Relaxed point defects in Hg2ZnTe3 (Cc)

Each is one defect in a periodic cell, named by the atoms that it adds and removes. Nearby atoms may have rearranged, and its site needn't be the most stable one. Unless it was free, the lattice is the bulk crystal's, which may come from another functional.

One interstitial C atom (CHg24Te36Zn12), relaxed in r2SCAN+rVV10 with the lattice free:
73
Lattice="-9.0247 -6.6472 -7.3478 -8.8845 -20.246 -7.242 -5.0453 -0.0619 14.6913" pbc="T T T"
Te -17.833 -25.235 -11.945
C -15.978 -24.745 -10.928
Hg -15.326 -20.88 -10.656
Hg -16.509 -23.812 -8.953
Te -11.517 -19.243 -8.274
Te -11.351 -14.599 -8.102
Te -15.267 -21.422 -7.945
Hg -12.754 -16.904 -7.319
Zn -12.74 -21.326 -7.18
Zn -8.894 -14.524 -7.189
Te -16.669 -23.794 -4.828
Te -12.615 -21.182 -4.537
Te -13.035 -16.903 -4.502
Te -8.932 -14.346 -4.546
Te -9.062 -10.031 -4.516
Te -20.322 -25.837 -4.39
Te -16.532 -19.124 -4.352
Te -12.703 -12.17 -4.289
Hg -9.975 -7.433 -3.68
Hg -17.783 -21.596 -3.604
Zn -14.017 -19.172 -3.565
Hg -14.172 -14.457 -3.59
Zn -10.185 -12.243 -3.586
Hg -6.413 -10.044 -3.628
Hg -10.539 -16.449 -3.462
Zn -6.111 -6.123 -3.152
Te -14.006 -19.256 -0.9
Te -10.206 -12.409 -0.947
Te -10.051 -7.773 -0.863
Te -17.738 -21.393 -0.776
Te -13.926 -14.597 -0.766
Te -6.415 -10.092 -0.809
Te -2.656 -3.256 -0.849
Te -10.15 -16.695 -0.706
Te -6.244 -5.921 -0.586
Hg -19.135 -23.774 -0.133
Hg -11.512 -10.06 -0.081
Hg -15.29 -16.933 0.034
Hg -11.364 -19.11 0.139
Zn -11.434 -14.497 0.073
Zn -15.269 -21.328 0.171
Hg -7.637 -12.414 0.206
Zn -7.628 -7.977 0.172
Hg -3.574 -5.665 0.301
Te -19.623 -23.498 2.731
Te -11.427 -14.398 2.714
Te -15.466 -21.455 2.806
Te -18.959 -18.944 2.805
Te -11.586 -10.211 2.775
Te -7.771 -7.813 2.785
Te -15.286 -17.1 2.857
Te -15.325 -12.275 2.895
Hg -12.587 -16.77 3.564
Hg -12.945 -7.883 3.626
Zn -8.896 -5.562 3.65
Hg -5.305 -3.172 3.582
Zn -12.804 -12.352 3.7
Zn -16.518 -19.244 3.771
Hg -16.407 -14.721 3.759
Hg -8.949 -10.176 3.765
Te -8.869 -5.778 6.31
Te -12.751 -16.687 6.422
Te -12.795 -12.485 6.359
Te -5.165 -3.21 6.44
Te -12.637 -7.872 6.471
Te -8.949 -10.029 6.567
Hg -13.851 -19.131 7.229
Hg -10.16 -12.463 7.313
Hg -14.036 -10.164 7.358
Zn -10.165 -7.82 7.351
Hg -6.232 -5.611 7.431
Te -10.037 -7.884 10.02
Hg -8.144 -3.575 11.057
